Relaxed crystal structures

Fe5C2 (C2/c), relaxed in r2SCAN:
{"group": "C2/c", "cell": {"a": 11.335, "b": 4.614, "c": 5.08, "beta": 98.42}, "sites": [["Fe", "4e", 0, 0.0776, 0.25], ["Fe", "8f", 0.0951, 0.42, 0.9152], ["Fe", "8f", 0.2174, 0.0909, 0.3131], ["C", "8f", 0.1126, 0.1911, 0.585]]}
